Relaxed structures from a DFT study of BF3 adsorbed on β-Si3N4(0001) with 6.0 OH and 6.0 NH per nm²

They can include metastable forms and reference structures, such as a clean host or a free molecule. Learned potentials proposed many of the starting structures, and made any amorphous part.

A slab (BF3H36N60O9Si45), relaxed in r2SCAN+rVV10 with the first 60 atoms held:
154
Lattice="13.1581 0 0 -6.5791 11.3953 0 0 0 25" pbc="T T F"
H 10.907 0.976 5
H 6.859 1.361 5
H 1.971 1.461 5
H 4.328 4.775 5
H 0.28 5.159 5
H 8.55 5.26 5
H -2.251 8.573 5
H 6.859 8.957 5
H 1.971 9.058 5
H 4.546 1.866 5.36
H -0.657 2.727 5.36
H 9.268 3.005 5.359
H -2.033 5.664 5.36
H 5.922 6.525 5.36
H 2.689 6.803 5.359
H 4.546 9.463 5.36
H -0.657 10.323 5.36
H -3.89 10.602 5.359
N 8.772 0 6.197
Si 10.487 0.212 6.197
Si 7.731 1.379 6.197
Si 1.52 2.207 6.197
N -0.203 2.392 6.197
N 4.609 2.426 6.197
N 8.752 2.779 6.197
N 2.193 3.798 6.197
Si 3.908 4.011 6.197
Si 1.152 5.177 6.197
Si 8.099 6.006 6.197
N -1.97 6.225 6.197
N 6.376 6.191 6.197
N 2.173 6.577 6.197
N -4.386 7.597 6.197
Si -2.672 7.809 6.197
Si 7.731 8.975 6.197
Si 1.52 9.804 6.197
N -0.203 9.989 6.197
N 4.609 10.023 6.197
N -4.406 10.375 6.197
N 4.386 0 7.649
N 10.985 1.02 7.649
N 1.97 1.372 7.649
N 6.782 1.406 7.649
Si 5.059 1.591 7.649
Si -1.152 2.42 7.649
Si 9.251 3.586 7.649
N -2.193 3.799 7.649
N 4.406 4.818 7.649
N 0.203 5.205 7.649
N 8.549 5.171 7.649
Si -1.52 5.389 7.649
Si 5.427 6.218 7.649
Si 2.672 7.384 7.649
N 4.386 7.597 7.649
N -2.173 8.617 7.649
N 1.97 8.969 7.649
N 6.782 9.003 7.649
Si 5.059 9.188 7.649
Si -1.152 10.017 7.649
Si -3.908 11.183 7.649
N 8.767 0 9.107
Si 10.486 0.207 9.101
Si 7.74 1.391 9.098
Si 1.5 2.211 9.101
N -0.222 2.394 9.097
N 4.611 2.406 9.102
N 8.758 2.796 9.098
N 2.194 3.796 9.122
Si 3.913 3.999 9.102
Si 1.162 5.191 9.101
Si 8.081 6.004 9.095
N -1.959 6.212 9.102
N 6.357 6.199 9.101
N 2.193 6.588 9.1
N -4.384 7.593 9.111
Si -2.664 7.794 9.093
Si 7.736 8.972 9.096
Si 1.511 9.805 9.099
N -0.218 9.991 9.096
N 4.62 10.014 9.101
N -4.387 10.376 9.105
N 10.955 1.026 10.54
N 6.801 1.434 10.549
N 0.224 5.229 10.549
N 8.521 5.177 10.545
N -2.178 8.611 10.543
N 1.949 8.973 10.547
Si -3.879 11.228 10.514
N 1.946 1.367 10.558
Si 5.089 1.599 10.569
Si -1.178 2.412 10.557
Si 9.241 3.604 10.564
N 4.421 4.792 10.555
Si -1.491 5.383 10.565
Si 5.411 6.209 10.567
Si 2.667 7.404 10.57
N 6.801 9.011 10.554
Si 5.068 9.203 10.573
Si -1.142 10 10.563
N 10.955 3.809 10.65
N 4.39 7.604 10.666
N -2.179 11.394 10.664
N -0.166 2.437 11.916
N 4.599 10.101 11.938
Si 10.478 0.249 12.029
Si 7.734 1.363 12.019
Si 1.507 2.217 12.031
N 4.564 2.443 11.973
N 8.744 2.752 11.979
Si 3.885 4.019 12.022
Si 1.148 5.146 12.026
Si 8.127 6.018 12.006
N 6.428 6.237 11.961
N -1.988 6.25 11.972
N 2.176 6.522 11.963
Si -2.666 7.81 12.001
Si 7.688 8.896 12.019
Si 1.565 9.819 12.021
N -0.153 10.01 11.967
N -4.388 10.346 12.024
N 8.773 0.012 12.114
N 2.194 3.788 12.14
N -4.365 7.605 12.097
H 9.513 2.659 12.644
H -3.545 10.092 12.565
H -0.451 10.726 12.63
H -4.763 11.129 12.622
H 4.136 1.821 12.658
H -0.577 2.873 12.734
H -2.418 5.632 12.659
H 2.92 6.473 12.657
H 6.064 6.843 12.693
H 4.57 9.553 12.79
O 10.845 1.126 13.341
O 1.946 1.257 13.254
O 6.758 1.298 13.325
H 6.054 1.961 13.317
H 8.472 4.272 13.283
O 4.335 4.878 13.335
O 0.204 5.119 13.35
O 8.656 5.224 13.325
H -0.487 5.793 13.349
H 1.833 8.062 13.307
O -2.275 8.739 13.287
O 6.737 8.93 13.324
H -1.354 9.048 13.259
O 2.052 9.003 13.339
H 5.274 5.099 13.355
H 11.734 1.167 13.734
H 6.943 9.6 14.002
B 1.333 1.009 14.594
F 0.042 1.577 14.629
F -5.395 10.986 14.69
F 2.129 1.484 15.581

A slab (BF3H36N60O9Si45), relaxed in r2SCAN+rVV10 with the first 60 atoms held:
154
Lattice="13.1581 0 0 -6.5791 11.3953 0 0 0 25" pbc="T T F"
H 10.907 0.976 5
H 6.859 1.361 5
H 1.971 1.461 5
H 4.328 4.775 5
H 0.28 5.159 5
H 8.55 5.26 5
H -2.251 8.573 5
H 6.859 8.957 5
H 1.971 9.058 5
H 4.546 1.866 5.36
H -0.657 2.727 5.36
H 9.268 3.005 5.359
H -2.033 5.664 5.36
H 5.922 6.525 5.36
H 2.689 6.803 5.359
H 4.546 9.463 5.36
H -0.657 10.323 5.36
H -3.89 10.602 5.359
N 8.772 0 6.197
Si 10.487 0.212 6.197
Si 7.731 1.379 6.197
Si 1.52 2.207 6.197
N -0.203 2.392 6.197
N 4.609 2.426 6.197
N 8.752 2.779 6.197
N 2.193 3.798 6.197
Si 3.908 4.011 6.197
Si 1.152 5.177 6.197
Si 8.099 6.006 6.197
N -1.97 6.225 6.197
N 6.376 6.191 6.197
N 2.173 6.577 6.197
N -4.386 7.597 6.197
Si -2.672 7.809 6.197
Si 7.731 8.975 6.197
Si 1.52 9.804 6.197
N -0.203 9.989 6.197
N 4.609 10.023 6.197
N -4.406 10.375 6.197
N 4.386 0 7.649
N 10.985 1.02 7.649
N 1.97 1.372 7.649
N 6.782 1.406 7.649
Si 5.059 1.591 7.649
Si -1.152 2.42 7.649
Si 9.251 3.586 7.649
N -2.193 3.799 7.649
N 4.406 4.818 7.649
N 0.203 5.205 7.649
N 8.549 5.171 7.649
Si -1.52 5.389 7.649
Si 5.427 6.218 7.649
Si 2.672 7.384 7.649
N 4.386 7.597 7.649
N -2.173 8.617 7.649
N 1.97 8.969 7.649
N 6.782 9.003 7.649
Si 5.059 9.188 7.649
Si -1.152 10.017 7.649
Si -3.908 11.183 7.649
N 8.773 0.001 9.116
Si 10.492 0.201 9.098
Si 7.742 1.392 9.097
Si 1.503 2.21 9.097
N -0.222 2.395 9.101
N 4.615 2.409 9.1
N 8.767 2.793 9.101
N 2.19 3.798 9.113
Si 3.909 3.996 9.099
Si 1.159 5.189 9.099
Si 8.085 6.006 9.101
N -1.965 6.207 9.101
N 6.359 6.194 9.099
N 2.184 6.589 9.099
N -4.387 7.599 9.124
Si -2.664 7.795 9.1
Si 7.742 8.988 9.093
Si 1.507 9.806 9.099
N -0.22 9.989 9.101
N 4.612 10.005 9.101
N -4.393 10.388 9.098
N 1.945 1.375 10.545
N 6.804 1.425 10.547
N 1.954 8.974 10.549
N 11.003 0.987 10.552
Si 5.085 1.591 10.564
Si -1.162 2.404 10.568
Si 9.245 3.61 10.567
N 4.406 4.791 10.55
N 0.22 5.229 10.55
N 8.532 5.184 10.553
Si -1.5 5.387 10.568
Si 5.415 6.191 10.562
Si 2.664 7.397 10.566
N 4.386 7.589 10.649
N -2.167 8.592 10.553
N 6.796 9.031 10.55
Si 5.069 9.169 10.553
Si -1.163 10 10.565
Si -3.904 11.208 10.556
N 4.393 0.003 10.659
N -2.19 3.797 10.666
N 6.416 6.195 11.949
Si 10.475 0.222 12.021
Si 7.739 1.351 12.011
Si 1.54 2.215 12.014
N -0.164 2.406 11.972
N 4.58 2.446 11.972
N 8.761 2.727 11.966
Si 3.891 4.017 12.021
Si 1.157 5.157 12.017
Si 8.108 6.009 12.033
N -2.015 6.247 11.971
N 2.18 6.532 11.973
Si -2.687 7.821 12.025
Si 7.76 8.959 11.983
Si 1.536 9.807 12.018
N -0.165 10.01 11.969
N 4.596 10.027 11.995
N -4.382 10.327 11.954
N 2.192 3.794 12.121
N 2.203 11.386 12.125
N 8.764 7.6 12.167
H 4.125 1.826 12.642
H 9.524 2.648 12.638
H -0.47 3.112 12.643
H -2.468 5.626 12.642
H 4.08 9.406 12.629
H -3.623 10.255 12.631
H -0.471 10.715 12.64
H 2.936 6.474 12.656
H 5.979 6.699 12.716
H 5.894 9.713 12.898
H 1.846 0.464 13.321
O 10.92 1.082 13.328
O 6.765 1.296 13.318
O 2.079 1.403 13.322
H 11.842 1.379 13.297
H 6.046 1.945 13.271
H 8.459 4.233 13.265
O 0.18 5.099 13.322
O 8.664 5.179 13.317
H -0.533 5.754 13.29
H 1.902 8.065 13.331
O -2.242 8.694 13.327
H -1.319 8.986 13.285
O 2.076 9.016 13.331
O 6.69 9.166 13.26
O 4.273 4.857 13.361
H 5.195 5.078 13.521
F 4.95 7.757 14.006
B 6.136 8.294 14.518
F 7.072 7.333 14.728
F 5.937 9.182 15.505

A slab (H36N60O9Si45), relaxed in r2SCAN+rVV10 with the first 60 atoms held:
150
Lattice="13.1581 0 0 -6.5791 11.3953 0 0 0 25" pbc="T T F"
H 10.907 0.976 5
H 6.859 1.361 5
H 1.971 1.461 5
H 4.328 4.775 5
H 0.28 5.159 5
H 8.55 5.26 5
H -2.251 8.573 5
H 6.859 8.957 5
H 1.971 9.058 5
H 4.546 1.866 5.36
H -0.657 2.727 5.36
H 9.268 3.005 5.359
H -2.033 5.664 5.36
H 5.922 6.525 5.36
H 2.689 6.803 5.359
H 4.546 9.463 5.36
H -0.657 10.323 5.36
H -3.89 10.602 5.359
N 8.772 0 6.197
Si 10.487 0.212 6.197
Si 7.731 1.379 6.197
Si 1.52 2.207 6.197
N -0.203 2.392 6.197
N 4.609 2.426 6.197
N 8.752 2.779 6.197
N 2.193 3.798 6.197
Si 3.908 4.011 6.197
Si 1.152 5.177 6.197
Si 8.099 6.006 6.197
N -1.97 6.225 6.197
N 6.376 6.191 6.197
N 2.173 6.577 6.197
N -4.386 7.597 6.197
Si -2.672 7.809 6.197
Si 7.731 8.975 6.197
Si 1.52 9.804 6.197
N -0.203 9.989 6.197
N 4.609 10.023 6.197
N -4.406 10.375 6.197
N 4.386 0 7.649
N 10.985 1.02 7.649
N 1.97 1.372 7.649
N 6.782 1.406 7.649
Si 5.059 1.591 7.649
Si -1.152 2.42 7.649
Si 9.251 3.586 7.649
N -2.193 3.799 7.649
N 4.406 4.818 7.649
N 0.203 5.205 7.649
N 8.549 5.171 7.649
Si -1.52 5.389 7.649
Si 5.427 6.218 7.649
Si 2.672 7.384 7.649
N 4.386 7.597 7.649
N -2.173 8.617 7.649
N 1.97 8.969 7.649
N 6.782 9.003 7.649
Si 5.059 9.188 7.649
Si -1.152 10.017 7.649
Si -3.908 11.183 7.649
N 8.769 -0.001 9.117
Si 10.489 0.202 9.097
Si 7.74 1.39 9.097
Si 1.508 2.212 9.099
N -0.219 2.395 9.101
N 4.611 2.411 9.096
N 8.765 2.792 9.099
N 2.192 3.802 9.121
Si 3.912 3.998 9.095
Si 1.161 5.195 9.098
Si 8.087 6.006 9.097
N -1.963 6.208 9.1
N 6.361 6.189 9.096
N 2.187 6.593 9.102
N -4.381 7.594 9.118
Si -2.662 7.797 9.101
Si 7.738 8.978 9.099
Si 1.502 9.806 9.101
N -0.224 9.995 9.101
N 4.617 10.01 9.1
N -4.403 10.388 9.102
N 10.968 1.017 10.541
N 6.798 1.434 10.547
N 4.415 4.795 10.546
N 8.525 5.171 10.547
N 6.794 8.968 10.546
N 1.961 1.388 10.556
Si 5.078 1.586 10.555
Si -1.169 2.403 10.561
Si 9.248 3.601 10.562
N 0.221 5.23 10.551
Si -1.501 5.391 10.565
Si 5.415 6.206 10.555
Si 2.668 7.412 10.567
N -2.162 8.594 10.553
N 1.943 8.977 10.553
Si 5.078 9.188 10.565
Si -1.165 10.006 10.569
Si -3.921 11.196 10.567
N 4.381 0.004 10.66
N -2.189 3.802 10.666
N 4.388 7.595 10.658
N 4.594 10.08 11.928
N -4.454 10.33 11.933
Si 10.471 0.223 12.012
Si 7.729 1.362 12.015
Si 1.536 2.223 12.003
N -0.164 2.417 11.969
N 4.566 2.448 11.96
N 8.756 2.74 11.973
Si 3.891 4.026 12.007
Si 1.151 5.17 12.015
Si 8.119 6.01 12.01
N -2.01 6.249 11.97
N 6.411 6.203 11.966
N 2.178 6.54 11.971
Si -2.686 7.834 12.026
Si 7.728 8.951 12.001
Si 1.549 9.817 12.028
N -0.161 10.023 11.965
N 8.771 0.009 12.146
N 2.191 3.809 12.152
N -4.383 7.59 12.15
H 4.107 1.812 12.608
H 9.533 2.632 12.626
H -0.479 3.133 12.624
H -2.478 5.629 12.63
H 2.939 6.468 12.644
H 6.097 6.928 12.609
H -0.476 10.721 12.638
H 4.626 9.559 12.796
H -3.999 10.613 12.793
H 6.016 1.979 13.215
H 8.454 4.228 13.231
H 5.275 5.19 13.223
H -0.563 5.755 13.241
O 10.925 1.092 13.32
O 6.741 1.341 13.316
O 2.082 1.361 13.304
H 11.856 1.354 13.259
O 4.36 4.875 13.322
O 0.172 5.123 13.323
O 8.628 5.181 13.323
H 1.829 8.046 13.275
O -2.217 8.66 13.348
O 6.712 8.901 13.304
H -1.307 8.984 13.271
O 2.02 8.992 13.35
H 2.118 1.88 14.113
H 7.147 8.612 14.112
